Relaxed structures from a DFT study of these cases:
- N on O's site with added H near the interface of amorphous Al2O3 on bixbyite In2O3(001)
- N on O's site near the interface of amorphous Al2O3 on bixbyite In2O3(001)

They can include metastable forms and reference structures, such as a clean host or a free molecule. Learned potentials proposed many of the starting structures, and made any amorphous part.

A periodic cell (Al44In48NO137, net moment 1 μB), relaxed in r2SCAN:
230
Lattice="10.1571 0 0 0 10.1571 0 0 0 26.5713" pbc="T T T"
O 6.486 4.042 0.12
O 1.955 4.525 0.258
O 3.876 9.482 0.344
In 2.672 7.779 0.945
In 7.871 2.705 1.114
In 0.082 4.971 1.076
In 7.598 7.765 1.139
In 0.208 9.841 1.06
In 5.285 0.584 1.247
In 2.701 2.8 1.23
In 5.343 5.445 1.254
O 9.31 1.252 2.087
O 1.195 6.45 2.132
O 6.306 9.108 2.13
O 4.197 4.044 2.224
O 4.003 6.803 2.329
O 1.716 9.18 2.405
O 3.657 1.351 2.541
O 8.735 4.146 2.477
O 6.789 6.349 2.521
O 9.071 8.67 2.463
O 6.5 1.753 2.621
O 1.364 3.649 2.673
In 7.823 0.133 3.321
In 2.652 5.258 3.311
In 0.479 7.773 3.646
In 9.972 2.685 3.678
In 5.515 7.771 3.666
In 4.914 2.69 3.761
In 2.659 0.166 3.987
In 7.788 5.236 4.058
O 3.999 8.736 4.748
O 1.346 1.715 4.821
O 6.44 3.691 4.825
O 9.103 6.822 4.797
O 6.788 9.202 4.85
O 8.739 1.281 4.864
O 3.654 4.153 4.902
O 1.729 6.37 4.872
O 6.315 6.45 5.234
O 1.245 9.122 5.204
O 4.097 1.347 5.271
O 9.204 4.042 5.256
In 0.152 0.508 6.221
In 2.683 2.718 6.22
In 7.773 2.706 6.23
In 5.217 4.911 6.241
In 0.156 5.597 6.216
In 2.671 7.79 6.213
In 7.753 7.791 6.209
In 5.228 9.978 6.205
O 6.335 1.373 7.181
O 1.265 4.06 7.2
O 4.1 6.454 7.198
O 9.178 9.133 7.176
O 3.647 9.219 7.53
O 1.717 1.296 7.564
O 9.112 1.74 7.639
O 6.796 4.137 7.557
O 8.729 6.372 7.55
O 1.335 6.821 7.631
O 6.414 8.762 7.623
O 4.02 3.677 7.671
In 7.753 0.177 8.408
In 2.679 5.26 8.433
In 0.495 2.724 8.754
In 5.567 2.715 8.775
In 4.868 7.808 8.751
In 9.951 7.797 8.752
In 2.678 0.181 9.088
In 7.767 5.259 9.092
O 6.419 6.838 9.841
O 1.339 8.775 9.819
O 6.789 1.294 9.943
O 4.013 1.746 9.923
O 9.109 3.677 9.868
O 1.709 4.157 9.986
O 3.629 6.402 9.966
O 8.722 9.227 9.952
O 1.244 1.399 10.324
O 6.362 4.077 10.305
O 9.198 6.449 10.329
O 4.104 9.169 10.3
In 5.194 0.541 11.327
In 2.673 2.69 11.339
In 7.776 2.722 11.282
In 0.13 4.889 11.304
In 5.247 5.62 11.282
In 2.681 7.841 11.29
In 7.739 7.796 11.29
In 0.121 10.026 11.29
O 4.134 4.041 12.167
O 6.297 9.141 12.233
O 9.157 1.38 12.377
O 1.211 6.449 12.369
O 6.417 1.822 12.646
O 8.744 4.128 12.643
O 6.803 6.377 12.613
N 1.733 9.316 12.593
O 1.348 3.658 12.749
O 4.032 6.869 12.683
O 9.129 8.752 12.677
O 3.624 1.31 12.833
In 7.678 0.133 13.435
In 2.731 5.278 13.374
In 4.911 2.744 13.856
In 9.983 2.733 13.92
In 0.366 7.678 13.867
In 5.501 7.754 13.937
In 7.842 5.301 14.158
In 2.557 0.077 14.325
O 3.789 4.243 14.815
O 8.876 6.964 14.917
O 6.969 8.97 14.891
O 4.15 9.026 15.036
O 1.038 1.427 15.112
O 6.698 3.574 15.095
O 8.659 1.125 15.212
O 5.773 1.246 15.218
O 2.096 6.292 15.243
O 9.325 4.164 15.342
O 6.071 6.145 15.258
O 1.07 8.893 15.45
Al 7.23 2.001 15.793
Al 7.972 8.083 15.971
Al 4.767 0.131 16.109
Al 10.106 0.187 16.106
O 3.317 1.148 16.278
Al 6.012 4.744 16.269
Al 3.038 4.927 16.285
O 1.584 3.875 16.435
Al 1.893 2.091 16.74
Al 0.036 4.778 16.73
Al 1.671 7.305 16.681
O 9.115 9.066 16.944
O 4.614 4.088 17.123
O 0.111 6.508 17.217
O 7.45 4.877 17.399
O 7.038 7.6 17.371
O 0.608 1.079 17.549
O 7.289 2.06 17.561
O 2.856 6.132 17.632
O 5.568 9.895 17.601
O 1.458 8.513 18.026
O 9.75 3.938 18.327
Al 7.988 3.47 18.42
Al 7.576 6.319 18.412
Al 9.859 8.133 18.372
O 2.439 2.773 18.478
Al 4.159 3.199 18.566
Al 5.843 8.297 18.593
Al 6.507 0.812 18.725
O 4.131 8.001 18.992
Al 0.747 0.705 19.286
O 5.004 1.814 19.385
Al 1.083 3.589 19.361
Al 3.36 6.227 19.397
O 6.194 6.593 19.412
Al 2.587 8.72 19.362
O 8.889 6.951 19.457
O 6.81 9.405 19.614
O 9.737 9.529 19.625
O 6.92 3.91 19.726
O 4.276 4.567 19.66
O 2.449 0.271 19.774
O 7.713 1.447 20.041
O 0.295 2.193 20.18
O 1.871 4.872 20.269
O 2.092 7.32 20.296
Al 5.935 5.314 20.605
Al 8.23 9.833 20.67
Al 3.929 1.017 20.778
Al 6.484 2.567 20.92
O 4.281 6.267 21.22
Al 8.56 6.784 21.262
Al 3.682 4.247 21.426
O 3.097 2.482 21.516
Al 9.259 2.271 21.57
Al 1.654 6.169 21.642
O 5.535 1.224 21.738
O 7.302 5.677 21.742
O 5.44 3.946 21.793
O 7.895 8.371 21.807
O 3.736 9.5 21.776
O 9.164 0.541 22.024
O 10.045 6.119 22.007
O 7.754 2.952 22.108
Al 3.987 7.725 22.2
O 0.146 3.393 22.511
O 2.495 4.683 22.708
Al 1.826 2.861 22.82
O 1.489 0.977 22.943
O 2.393 7.36 22.862
Al 6.933 4.24 23.089
Al 2.932 0.003 23.204
Al 6.942 8.296 23.35
Al 0.003 0.083 23.403
Al 9.95 4.958 23.408
Al 5.732 1.192 23.482
O 5.217 7.746 23.493
O 0.106 8.578 23.953
O 6.902 10.026 23.984
O 4.109 0.927 24.123
O 6.164 2.736 24.166
O 8.427 4.672 24.175
O 6.119 5.398 24.17
O 7.947 7.375 24.441
Al 1.752 7.714 24.541
O 1.663 3.152 24.601
O 0.849 5.881 24.564
O 2.492 9.361 24.66
O 9.494 1.063 24.784
Al 4.83 6.369 24.891
Al 2.328 4.876 25.141
O 4.11 4.596 25.31
Al 7.484 5.795 25.27
Al 7.927 0.361 25.377
O 3.134 6.822 25.444
Al 9.447 7.775 25.395
Al 0.471 2.26 25.575
Al 5.272 3.283 25.577
Al 3.231 0.484 25.75
O 6.019 6.746 26.289
O 0.876 8.081 26.323
O 8.61 9.155 26.306
O 4.224 2.02 26.432
O 1.595 1.18 26.528
O 6.944 1.184 26.518
O 8.79 6.346 26.546
O 9.591 3.236 26.556

A periodic cell (Al44In48NO137, charge +1), relaxed in r2SCAN:
230
Lattice="10.1571 0 0 0 10.1571 0 0 0 26.5713" pbc="T T T"
O 6.514 4.049 0.105
O 1.975 4.527 0.255
O 3.898 9.477 0.337
In 2.698 7.772 0.932
In 0.23 9.832 1.045
In 7.893 2.706 1.1
In 0.1 4.976 1.055
In 7.617 7.763 1.129
In 5.308 0.579 1.234
In 2.72 2.798 1.215
In 5.363 5.443 1.244
O 9.337 1.248 2.076
O 1.219 6.445 2.123
O 6.331 9.107 2.122
O 4.222 4.04 2.21
O 4.027 6.8 2.324
O 1.742 9.176 2.392
O 3.685 1.351 2.527
O 8.765 4.143 2.467
O 6.814 6.344 2.513
O 9.095 8.664 2.456
O 6.529 1.752 2.61
O 1.397 3.642 2.671
In 7.854 0.134 3.296
In 2.679 5.257 3.287
In 0.512 7.774 3.625
In 5.549 7.766 3.648
In 4.945 2.691 3.734
In 10.001 2.681 3.655
In 2.692 0.165 3.96
In 7.826 5.235 4.039
O 4.039 8.744 4.721
O 1.377 1.714 4.813
O 6.476 3.686 4.808
O 9.149 6.817 4.792
O 6.833 9.203 4.833
O 8.771 1.278 4.854
O 3.688 4.159 4.884
O 1.765 6.368 4.861
O 9.24 4.042 5.249
O 6.367 6.455 5.228
O 1.28 9.123 5.189
O 4.133 1.356 5.256
In 0.188 0.509 6.193
In 2.716 2.726 6.183
In 7.813 2.703 6.206
In 5.26 4.904 6.199
In 0.2 5.593 6.196
In 2.71 7.798 6.176
In 7.816 7.798 6.177
In 5.279 9.991 6.161
O 6.379 1.372 7.176
O 1.298 4.054 7.194
O 4.144 6.449 7.151
O 9.236 9.137 7.173
O 6.834 4.139 7.539
O 3.704 9.223 7.481
O 1.753 1.314 7.559
O 9.152 1.737 7.63
O 4.058 3.675 7.65
O 8.791 6.386 7.564
O 1.391 6.819 7.619
O 6.495 8.773 7.587
In 7.81 0.177 8.397
In 2.724 5.253 8.383
In 4.972 7.785 8.639
In 0.535 2.704 8.741
In 5.61 2.716 8.742
In 10.026 7.814 8.73
In 2.758 0.227 9.033
In 7.804 5.263 9.056
O 9.128 3.668 9.833
O 6.49 6.835 9.822
O 1.442 8.81 9.762
O 6.833 1.288 9.936
O 4.043 1.799 9.933
O 3.732 6.377 9.901
O 1.729 4.183 9.972
O 8.794 9.22 9.956
O 4.281 9.226 10.147
O 6.412 4.065 10.287
O 1.289 1.401 10.386
O 9.29 6.481 10.373
In 2.94 7.926 11.095
In 0.093 4.866 11.226
In 5.222 0.585 11.305
In 7.806 2.696 11.267
In 2.691 2.766 11.342
In 5.314 5.587 11.262
In 7.742 7.835 11.281
In 0.195 9.949 11.323
O 4.152 4.067 12.198
O 6.268 9.162 12.237
O 9.229 1.397 12.379
O 6.403 1.845 12.645
O 8.732 4.136 12.619
O 6.833 6.397 12.605
O 4.103 6.88 12.601
O 1.363 7.295 12.63
N 1.783 8.918 12.559
O 1.342 4.022 12.742
O 9.039 8.812 12.714
O 3.514 1.299 12.822
In 7.655 0.182 13.439
In 2.817 5.449 13.451
In 4.846 2.716 13.874
In 10.011 2.818 13.899
In 5.508 7.782 13.934
In 0.066 7.787 14.119
In 7.759 5.264 14.155
In 2.491 10.153 14.298
O 3.705 4.182 14.82
O 6.923 9.024 14.907
O 4.125 9.019 15.012
O 1.024 1.507 15.057
O 6.661 3.579 15.103
O 8.67 6.929 15.056
O 8.614 1.155 15.219
O 5.723 1.253 15.217
O 5.945 6.111 15.226
O 9.3 4.205 15.313
O 2.197 6.316 15.339
O 0.954 9.085 15.414
Al 7.177 2.007 15.803
Al 4.721 0.121 16.108
Al 10.029 0.258 16.106
Al 7.845 8.148 16.053
O 3.264 1.117 16.259
Al 5.987 4.748 16.293
Al 3.039 4.865 16.328
O 1.538 3.878 16.44
Al 1.871 2.096 16.719
Al 10.142 4.754 16.743
Al 1.733 7.153 16.852
O 9.058 9.083 16.963
O 4.598 4.055 17.132
O 0.109 6.482 17.204
O 7.428 4.876 17.409
O 6.932 7.575 17.396
O 0.576 1.104 17.538
O 7.247 2.063 17.561
O 5.535 9.887 17.598
O 2.853 6.023 17.735
O 1.453 8.477 18.026
O 9.72 3.929 18.336
Al 7.961 3.453 18.442
Al 7.534 6.314 18.439
Al 9.837 8.155 18.371
O 2.419 2.777 18.471
Al 4.14 3.186 18.595
Al 5.792 8.293 18.634
Al 6.474 0.806 18.729
O 4.091 7.983 19.011
Al 0.735 0.727 19.282
O 4.977 1.793 19.387
Al 1.073 3.599 19.369
O 8.87 6.96 19.442
Al 2.556 8.711 19.399
Al 3.349 6.197 19.481
O 6.17 6.591 19.456
O 6.786 9.402 19.62
O 9.73 9.543 19.613
O 6.898 3.908 19.738
O 4.274 4.54 19.699
O 2.426 0.27 19.772
O 7.695 1.447 20.021
O 0.286 2.204 20.186
O 1.865 4.867 20.295
O 2.062 7.312 20.326
Al 5.932 5.3 20.636
Al 8.217 9.838 20.669
Al 3.925 1.005 20.787
Al 6.49 2.558 20.934
O 4.264 6.256 21.241
Al 8.559 6.781 21.266
O 3.099 2.467 21.531
Al 3.692 4.222 21.464
Al 9.279 2.273 21.597
O 5.539 1.213 21.739
Al 1.647 6.16 21.677
O 5.448 3.935 21.822
O 7.309 5.67 21.751
O 7.896 8.37 21.802
O 3.725 9.491 21.77
O 9.162 0.539 22.019
O 10.038 6.11 22.017
O 7.766 2.948 22.107
Al 3.986 7.721 22.219
O 0.157 3.389 22.535
O 2.505 4.67 22.737
Al 1.833 2.846 22.838
O 1.485 0.967 22.939
O 2.397 7.352 22.88
Al 6.942 4.226 23.104
Al 2.929 10.154 23.206
Al 0.002 0.07 23.399
Al 9.944 4.954 23.423
Al 6.951 8.288 23.352
Al 5.738 1.18 23.486
O 5.225 7.743 23.496
O 0.112 8.568 23.949
O 6.91 10.017 23.984
O 4.112 0.921 24.117
O 6.178 2.724 24.167
O 8.428 4.654 24.189
O 6.125 5.392 24.172
O 7.956 7.36 24.436
O 1.688 3.129 24.615
O 0.855 5.869 24.569
Al 1.759 7.712 24.554
O 2.496 9.359 24.665
O 9.504 1.055 24.781
Al 4.84 6.367 24.894
Al 2.342 4.863 25.132
O 4.124 4.594 25.316
Al 7.488 5.782 25.278
Al 7.938 0.354 25.374
O 3.146 6.821 25.448
Al 9.454 7.764 25.388
Al 0.484 2.244 25.576
Al 5.288 3.282 25.574
Al 3.245 0.479 25.749
O 6.033 6.749 26.287
O 0.886 8.07 26.319
O 8.623 9.147 26.3
O 4.243 2.015 26.425
O 1.61 1.169 26.532
O 6.963 1.183 26.514
O 8.802 6.339 26.544
O 9.612 3.232 26.55

A periodic cell (Al44In48NO137, charge +1), relaxed in r2SCAN:
230
Lattice="10.1571 0 0 0 10.1571 0 0 0 26.5713" pbc="T T T"
O 6.625 4.086 0.058
O 2.03 4.521 0.167
O 3.89 9.403 0.319
In 2.649 7.731 0.932
In 0.131 4.947 1.033
In 7.909 2.689 1.136
In 0.207 9.79 1.068
In 2.731 2.771 1.191
In 5.311 5.407 1.197
In 7.606 7.719 1.16
In 5.281 0.53 1.255
O 9.318 1.222 2.076
O 1.203 6.412 2.114
O 6.316 9.077 2.132
O 4.225 3.993 2.202
O 3.995 6.763 2.302
O 1.723 9.132 2.401
O 3.666 1.312 2.529
O 8.775 4.136 2.467
O 6.765 6.297 2.502
O 9.078 8.636 2.466
O 6.513 1.727 2.606
O 1.383 3.626 2.607
In 7.832 0.109 3.326
In 2.67 5.224 3.301
In 0.491 7.74 3.648
In 9.997 2.672 3.665
In 5.514 7.732 3.658
In 4.928 2.657 3.756
In 2.667 0.138 3.979
In 7.796 5.213 4.043
O 4.007 8.707 4.741
O 1.362 1.704 4.804
O 6.451 3.667 4.816
O 9.108 6.799 4.791
O 6.793 9.177 4.844
O 8.756 1.266 4.853
O 3.666 4.128 4.885
O 1.74 6.344 4.859
O 9.22 4.023 5.243
O 6.326 6.428 5.224
O 1.256 9.104 5.199
O 4.104 1.321 5.263
In 0.163 0.493 6.213
In 2.696 2.7 6.214
In 7.787 2.691 6.221
In 5.229 4.893 6.233
In 0.163 5.578 6.212
In 2.681 7.77 6.208
In 7.761 7.773 6.204
In 5.239 9.958 6.199
O 6.345 1.358 7.172
O 1.28 4.047 7.194
O 4.111 6.437 7.197
O 9.187 9.12 7.172
O 8.74 6.359 7.546
O 3.656 9.204 7.531
O 1.726 1.282 7.555
O 9.123 1.728 7.632
O 6.81 4.124 7.552
O 1.345 6.809 7.627
O 6.423 8.746 7.622
O 4.032 3.663 7.661
In 7.762 0.167 8.399
In 2.692 5.247 8.43
In 0.502 2.717 8.744
In 4.872 7.798 8.749
In 9.964 7.787 8.746
In 5.581 2.707 8.766
In 2.689 0.177 9.082
In 7.774 5.253 9.086
O 6.426 6.835 9.843
O 1.348 8.771 9.827
O 6.805 1.291 9.934
O 4.023 1.743 9.922
O 9.12 3.674 9.867
O 8.737 9.222 9.948
O 1.719 4.148 9.983
O 3.634 6.399 9.97
O 1.256 1.396 10.316
O 6.367 4.077 10.305
O 9.207 6.444 10.324
O 4.103 9.163 10.312
In 5.209 0.54 11.31
In 2.678 2.691 11.331
In 7.788 2.728 11.276
In 0.143 4.883 11.302
In 5.258 5.623 11.285
In 2.672 7.837 11.296
In 7.752 7.79 11.279
In 0.133 10.036 11.281
O 4.138 4.044 12.178
O 6.321 9.147 12.22
O 9.169 1.388 12.375
O 1.227 6.421 12.359
O 6.416 1.827 12.624
O 6.818 6.385 12.619
O 8.763 4.131 12.655
O 4.038 6.882 12.686
O 9.142 8.758 12.671
N 1.662 9.258 12.651
O 3.622 1.311 12.834
O 1.372 3.649 12.766
In 7.686 0.157 13.426
In 2.736 5.281 13.391
In 4.93 2.774 13.836
In 9.99 2.748 13.934
In 0.438 7.715 13.861
In 5.508 7.775 13.932
In 7.888 5.327 14.169
In 2.535 0.107 14.321
O 3.887 4.335 14.837
O 8.931 6.998 14.913
O 6.979 8.987 14.871
O 4.153 9.079 15.021
O 1.044 1.458 15.141
O 6.722 3.599 15.068
O 8.667 1.143 15.208
O 5.784 1.293 15.189
O 2.09 6.32 15.248
O 6.123 6.182 15.266
O 9.36 4.186 15.377
O 1.091 8.927 15.49
Al 7.246 2.031 15.787
Al 7.981 8.099 15.948
Al 4.76 0.202 16.077
Al 10.11 0.21 16.129
Al 5.994 4.745 16.235
O 3.32 1.203 16.31
Al 3.083 4.984 16.302
O 1.635 3.925 16.463
Al 1.705 7.357 16.687
Al 1.887 2.131 16.782
Al 0.073 4.802 16.77
O 9.101 9.083 16.941
O 4.626 4.102 17.162
O 0.165 6.53 17.265
O 7.019 7.637 17.349
O 7.448 4.888 17.373
O 5.629 9.99 17.531
O 0.588 1.115 17.575
O 7.317 2.105 17.553
O 3.023 6.256 17.598
O 1.422 8.573 18.016
Al 8.004 3.512 18.423
O 9.777 3.979 18.385
Al 7.442 6.316 18.387
Al 9.823 8.127 18.354
O 2.406 2.814 18.539
Al 5.851 8.434 18.482
Al 4.131 3.229 18.602
Al 6.524 0.87 18.709
O 4.168 8.222 18.958
O 5.93 6.505 19.244
Al 0.709 0.708 19.307
Al 3.777 6.418 19.305
Al 2.562 8.759 19.323
O 4.995 1.834 19.392
O 8.746 6.959 19.436
Al 1.073 3.585 19.485
O 6.814 9.425 19.577
O 9.714 9.509 19.647
O 6.896 3.938 19.713
O 4.182 4.587 19.715
O 2.41 0.284 19.796
O 7.69 1.459 20.031
O 2.175 7.246 20.129
O 0.255 2.177 20.229
O 1.795 4.712 20.648
Al 5.877 5.285 20.608
Al 8.198 9.863 20.671
Al 3.92 1.007 20.778
Al 6.476 2.566 20.908
O 4.362 6.346 21.21
Al 8.472 6.817 21.244
O 3.077 2.426 21.539
Al 3.601 4.22 21.495
Al 1.526 6.305 21.462
O 5.54 1.203 21.734
Al 9.289 2.283 21.652
O 7.216 5.721 21.725
O 5.417 3.924 21.783
O 7.836 8.398 21.807
O 3.718 9.477 21.775
O 9.966 6.155 21.958
O 9.119 0.546 22.053
O 7.763 2.99 22.081
Al 3.974 7.722 22.221
O 0.19 3.387 22.607
O 2.329 7.301 22.759
O 1.452 0.924 22.946
Al 1.878 2.793 22.919
Al 6.87 4.214 23.074
O 2.791 4.469 23.077
Al 2.905 10.135 23.192
Al 10.126 0.04 23.411
Al 9.896 4.971 23.38
Al 6.927 8.297 23.369
Al 5.704 1.165 23.479
O 5.195 7.763 23.532
O 0.065 8.525 23.938
O 6.879 10.014 24.008
O 4.083 0.889 24.122
O 6.146 2.719 24.148
O 8.356 4.677 24.135
O 6.018 5.362 24.179
O 7.898 7.32 24.444
O 0.848 5.816 24.5
Al 1.712 7.632 24.491
O 2.488 9.278 24.621
O 1.716 2.987 24.692
O 9.48 1.012 24.808
Al 4.844 6.475 24.908
Al 2.418 4.775 24.971
Al 7.444 5.712 25.332
O 3.126 6.75 25.328
Al 7.905 0.341 25.398
Al 9.406 7.738 25.392
Al 0.479 2.167 25.608
Al 5.367 3.19 25.648
O 4.22 4.566 25.562
Al 3.222 0.405 25.74
O 6.024 6.76 26.292
O 0.864 8.016 26.294
O 8.583 9.122 26.314
O 4.255 1.949 26.439
O 6.923 1.228 26.496
O 8.789 6.306 26.54
O 1.599 1.08 26.559
O 9.633 3.211 26.554

A periodic cell (Al44In48NO137, charge +2, net moment 1 μB), relaxed in r2SCAN:
230
Lattice="10.1571 0 0 0 10.1571 0 0 0 26.5713" pbc="T T T"
O 6.502 4.045 0.116
O 1.971 4.539 0.284
O 3.881 9.483 0.344
In 2.682 7.782 0.94
In 0.211 9.843 1.049
In 7.878 2.704 1.102
In 0.079 4.976 1.064
In 7.593 7.764 1.125
In 5.294 0.582 1.233
In 2.702 2.792 1.223
In 5.338 5.438 1.237
O 9.31 1.246 2.089
O 1.188 6.445 2.133
O 6.303 9.103 2.128
O 4.199 4.04 2.22
O 3.998 6.796 2.327
O 1.708 9.172 2.405
O 3.657 1.34 2.534
O 8.739 4.141 2.474
O 6.782 6.346 2.515
O 9.062 8.666 2.459
O 6.504 1.747 2.618
O 1.371 3.629 2.681
In 7.817 0.123 3.301
In 2.645 5.25 3.282
In 0.461 7.766 3.623
In 5.504 7.761 3.64
In 4.906 2.678 3.734
In 9.966 2.674 3.657
In 2.642 0.159 3.962
In 7.774 5.224 4.033
O 3.985 8.723 4.74
O 1.323 1.693 4.823
O 6.423 3.682 4.81
O 9.088 6.814 4.802
O 6.781 9.192 4.849
O 8.726 1.258 4.87
O 3.636 4.142 4.891
O 1.71 6.35 4.866
O 6.3 6.441 5.231
O 1.219 9.105 5.205
O 4.076 1.337 5.261
O 9.185 4.026 5.252
In 0.129 0.486 6.205
In 2.663 2.704 6.178
In 7.753 2.686 6.188
In 5.195 4.896 6.2
In 0.141 5.585 6.176
In 2.644 7.772 6.172
In 7.731 7.773 6.185
In 5.202 9.958 6.156
O 6.299 1.354 7.153
O 1.244 4.054 7.176
O 4.064 6.428 7.173
O 9.156 9.117 7.22
O 6.767 4.101 7.532
O 3.611 9.2 7.519
O 1.686 1.292 7.568
O 8.714 6.348 7.557
O 1.321 6.814 7.642
O 6.382 8.74 7.611
O 9.078 1.718 7.652
O 3.988 3.657 7.657
In 7.69 0.162 8.343
In 2.654 5.229 8.39
In 0.473 2.744 8.699
In 5.532 2.689 8.722
In 9.927 7.742 8.731
In 4.814 7.784 8.684
In 7.742 5.204 9.04
In 2.666 0.17 9.052
O 6.34 6.766 9.763
O 6.765 1.263 9.917
O 3.982 1.718 9.907
O 9.092 3.665 9.863
O 3.58 6.374 9.94
O 1.246 8.815 9.867
O 1.686 4.146 9.982
O 8.596 9.152 9.978
O 1.221 1.418 10.313
O 6.326 4.049 10.272
O 4.072 9.13 10.299
O 9.149 6.446 10.372
In 10.086 0.004 11.014
In 7.725 2.715 11.236
In 5.19 5.575 11.227
In 7.577 7.716 11.164
In 2.635 7.779 11.226
In 5.168 0.516 11.278
In 2.664 2.674 11.32
In 0.11 4.857 11.307
O 4.117 4.014 12.154
O 6.394 9.155 12.213
O 9.024 1.247 12.361
O 1.215 6.386 12.409
O 6.321 1.873 12.586
O 8.722 4.045 12.635
O 6.772 6.353 12.568
O 1.329 3.597 12.745
O 4.016 6.866 12.658
N 1.783 9.166 12.714
O 3.614 1.284 12.836
O 0.402 9.09 12.81
In 2.756 5.216 13.343
In 7.443 0.314 13.552
In 4.877 2.734 13.873
In 9.974 2.691 13.933
In 5.503 7.707 13.932
In 7.834 5.273 14.119
In 0.585 7.352 14.197
In 2.611 0.087 14.386
O 8.815 7.059 14.717
O 3.806 4.251 14.813
O 6.986 8.95 14.854
O 4.22 9.033 15.016
O 1.064 1.394 15.103
O 6.703 3.576 15.104
O 5.878 1.207 15.159
O 8.686 1.187 15.205
O 6.116 6.132 15.243
O 9.37 4.231 15.281
O 2.16 6.315 15.262
O 1.196 8.868 15.549
Al 7.267 2.047 15.84
Al 7.994 8.087 15.952
Al 4.837 0.127 16.101
Al 0.025 0.159 16.114
O 3.399 1.193 16.227
Al 6.059 4.756 16.3
Al 3.077 4.893 16.316
O 1.605 3.86 16.393
Al 0.053 4.749 16.73
Al 1.943 2.092 16.758
Al 1.736 7.296 16.802
O 9.145 9.067 16.906
O 4.644 4.089 17.124
O 0.12 6.501 17.099
O 7.504 4.869 17.403
O 7.079 7.593 17.354
O 0.671 1.059 17.549
O 7.298 2.075 17.58
O 5.623 9.896 17.584
O 2.875 6.102 17.656
O 1.45 8.476 18.125
O 9.785 3.925 18.315
Al 7.615 6.318 18.418
Al 9.843 8.194 18.406
O 2.47 2.796 18.458
Al 8.021 3.46 18.465
Al 4.195 3.206 18.589
Al 5.866 8.289 18.602
Al 6.516 0.815 18.75
O 4.143 8.005 18.968
Al 0.769 0.721 19.308
O 5.011 1.801 19.373
Al 1.118 3.602 19.378
Al 3.372 6.215 19.445
O 6.222 6.595 19.395
O 8.932 6.963 19.446
Al 2.623 8.73 19.433
O 6.824 9.405 19.62
O 9.723 9.575 19.62
O 6.938 3.928 19.734
O 4.303 4.567 19.677
O 2.467 0.292 19.78
O 7.721 1.464 20.032
O 0.317 2.214 20.184
O 1.892 4.908 20.246
O 2.151 7.33 20.358
Al 5.969 5.338 20.623
Al 8.232 9.858 20.694
Al 3.96 1.025 20.794
Al 6.525 2.584 20.943
O 4.335 6.276 21.224
Al 8.599 6.8 21.278
O 3.13 2.492 21.518
Al 3.737 4.243 21.453
Al 9.312 2.289 21.61
O 5.568 1.234 21.736
O 7.338 5.695 21.741
Al 1.685 6.165 21.681
O 5.485 3.954 21.805
O 7.92 8.385 21.808
O 3.753 9.502 21.765
O 9.19 0.556 22.027
O 10.075 6.124 22.019
O 7.799 2.969 22.114
Al 4.013 7.727 22.212
O 0.19 3.411 22.53
O 2.531 4.689 22.696
Al 1.866 2.87 22.84
O 1.511 0.987 22.937
O 2.43 7.357 22.888
Al 6.961 4.242 23.108
Al 2.948 0.001 23.203
Al 0.028 0.084 23.41
Al 9.968 4.969 23.427
Al 6.964 8.302 23.355
Al 5.751 1.192 23.488
O 5.239 7.758 23.503
O 0.124 8.576 23.951
O 6.925 10.032 23.979
O 4.125 0.929 24.116
O 6.183 2.741 24.164
O 8.445 4.674 24.187
O 6.135 5.406 24.169
O 7.967 7.375 24.44
O 1.699 3.16 24.618
O 0.876 5.882 24.573
Al 1.77 7.72 24.554
O 2.5 9.371 24.661
O 9.514 1.069 24.783
Al 4.848 6.382 24.895
Al 2.351 4.89 25.174
O 4.132 4.607 25.329
Al 7.498 5.798 25.275
Al 7.945 0.367 25.374
Al 9.461 7.78 25.395
O 3.151 6.828 25.462
Al 0.489 2.265 25.575
Al 5.287 3.283 25.577
Al 3.242 0.488 25.749
O 6.037 6.753 26.292
O 0.888 8.085 26.325
O 8.623 9.159 26.305
O 4.235 2.02 26.428
O 1.605 1.181 26.533
O 6.954 1.185 26.512
O 8.802 6.349 26.548
O 9.606 3.235 26.557
